Relaxed surfaces of TiRe4Ta5 (P4/mmm)

Miller indices refer to the conventional cell with roughly a = 3.2 Å, c = 16.1 Å. A slab's termination, or an adsorbate's site, needn't be the most stable one. Unless it was free, the lattice is the bulk crystal's, which may come from another functional.

A (110) slab (20 Re, 25 Ta and 5 Ti atoms), relaxed in r2SCAN:
50
Lattice="4.5037 0 0 0 16.0647 0 0 0 23.9075" pbc="T T F"
Ta 2.252 3.033 7.486
Ta 0 4.939 7.457
Ta 0 8.032 7.46
Ta 0 11.125 7.457
Ta 2.252 13.032 7.486
Ti 2.252 0 7.57
Re 0 1.586 7.564
Re 2.252 6.42 7.553
Re 2.252 9.645 7.553
Re 0 14.478 7.564
Ti 0 0 9.737
Re 2.252 1.582 9.713
Ta 0 3.111 9.689
Ta 2.252 4.871 9.681
Re 0 6.431 9.695
Ta 2.252 8.032 9.688
Re 0 9.634 9.695
Ta 2.252 11.193 9.681
Ta 0 12.954 9.689
Re 2.252 14.482 9.713
Ti 2.252 0 11.954
Re 0 1.579 11.954
Ta 2.252 3.103 11.954
Ta 0 4.873 11.954
Re 2.252 6.435 11.954
Ta 0 8.032 11.954
Re 2.252 9.63 11.954
Ta 0 11.192 11.954
Ta 2.252 12.962 11.954
Re 0 14.485 11.954
Ti 0 0 14.17
Re 2.252 1.582 14.194
Ta 0 3.111 14.218
Ta 2.252 4.871 14.227
Re 0 6.431 14.212
Ta 2.252 8.032 14.219
Re 0 9.634 14.212
Ta 2.252 11.193 14.227
Ta 0 12.954 14.218
Re 2.252 14.482 14.194
Ti 2.252 0 16.337
Re 0 1.586 16.343
Re 0 14.478 16.343
Ta 2.252 3.033 16.422
Re 2.252 6.42 16.355
Ta 0 8.032 16.447
Re 2.252 9.645 16.355
Ta 2.252 13.032 16.422
Ta 0 4.939 16.451
Ta 0 11.125 16.451

A (001) slab (4 Re, 5 Ta and 1 Ti atoms), relaxed in r2SCAN with the first 4 atoms held:
10
Lattice="3.1846 0 0 0 3.1846 0 0 0 29.3942" pbc="T T F"
Ta 1.592 1.592 12.321
Re 0 0 13.881
Ta 1.592 1.592 15.482
Re 0 0 17.084
Ti 0 0 7.526
Re 1.592 1.592 8.932
Ta 0 0 10.53
Ta 1.592 1.592 18.644
Ta 0 0 20.431
Re 1.592 1.592 21.753

A (105) slab (20 Re, 25 Ta and 5 Ti atoms), relaxed in r2SCAN:
50
Lattice="3.1846 0 0 0 22.619 0 0 0 24.1298" pbc="T T F"
Ta 0 2.139 7.485
Ta 1.592 13.524 7.475
Re 1.592 0.037 7.648
Ta 1.592 4.632 7.575
Ta 1.592 9.084 7.552
Re 0 11.382 7.649
Ta 0 16.027 7.634
Re 0 6.847 7.673
Re 1.592 18.125 7.687
Ti 0 20.28 7.672
Ta 1.592 11.337 9.748
Ta 0 22.577 9.745
Ta 1.592 2.346 9.821
Re 0 4.564 9.784
Ta 1.592 6.833 9.792
Re 0 9.101 9.795
Ta 0 13.73 9.835
Re 1.592 15.915 9.816
Re 1.592 20.349 9.819
Ti 0 18.109 9.87
Ta 1.592 9.076 12.014
Re 1.592 13.673 12.047
Ta 0 20.316 12.011
Ta 1.592 0.092 12.115
Re 0 2.326 12.061
Ta 1.592 4.584 12.065
Re 0 6.842 12.069
Ta 0 11.471 12.119
Ti 0 15.893 12.065
Re 1.592 18.114 12.083
Re 0 0.067 14.335
Ta 1.592 2.335 14.338
Re 0 4.604 14.346
Ta 1.592 6.822 14.309
Re 1.592 11.438 14.311
Ti 0 13.678 14.259
Re 1.592 15.871 14.314
Ta 0 18.057 14.295
Ta 0 9.21 14.385
Ta 1.592 20.45 14.382
Re 1.592 13.662 16.443
Re 0 2.32 16.457
Re 1.592 9.13 16.482
Ti 0 11.506 16.458
Ta 0 15.76 16.496
Re 0 20.404 16.48
Ta 1.592 0.084 16.577
Ta 1.592 4.536 16.555
Ta 0 7.028 16.645
Ta 1.592 18.263 16.655

A (111) slab (20 Re, 25 Ta and 5 Ti atoms), relaxed in r2SCAN with the first 19 atoms held:
50
Lattice="4.5037 0 0 2.2519 16.2217 0 0 0 25.8022" pbc="T T F"
Re 4.504 5.743 11.001
Ta 2.252 7.329 11.223
Re 4.504 8.915 11.445
Ta 2.252 10.46 11.662
Ta 4.504 12.231 11.91
Re 2.252 13.729 12.12
Ti 4.504 15.284 12.338
Re 4.504 0.617 12.556
Ta 2.252 2.116 12.766
Ta 4.504 3.886 13.014
Re 2.252 5.431 13.231
Ta 4.504 7.017 13.453
Re 2.252 8.603 13.675
Ta 4.504 10.148 13.892
Ta 2.252 11.918 14.14
Re 4.504 13.416 14.35
Ti 2.252 14.971 14.568
Re 2.252 0.305 14.786
Ta 4.504 1.803 14.996
Ta 4.504 13.044 7.604
Re 2.252 14.46 7.851
Ti 4.504 15.95 8.026
Re 4.504 1.316 8.209
Ta 2.252 2.733 8.336
Ta 4.504 4.585 8.562
Re 2.252 6.02 8.878
Ta 4.504 7.642 9.023
Re 2.252 9.22 9.322
Ta 4.504 10.722 9.424
Ta 2.252 12.495 9.588
Re 4.504 14.048 9.921
Ti 2.252 15.596 10.157
Re 2.252 0.959 10.342
Ta 4.504 2.471 10.536
Ta 2.252 4.207 10.775
Ta 2.252 3.553 15.252
Re 4.504 5.099 15.459
Ta 2.252 6.702 15.684
Re 4.504 8.288 15.906
Ta 2.252 9.872 16.244
Ta 4.504 11.637 16.349
Re 2.252 13.107 16.491
Ti 4.504 14.664 16.699
Re 4.504 0.026 16.917
Ta 2.252 1.436 17.189
Ta 4.504 3.28 17.474
Re 2.252 4.744 17.577
Ta 4.504 6.322 17.874
Re 2.252 7.891 17.986
Ta 4.504 9.326 18.239
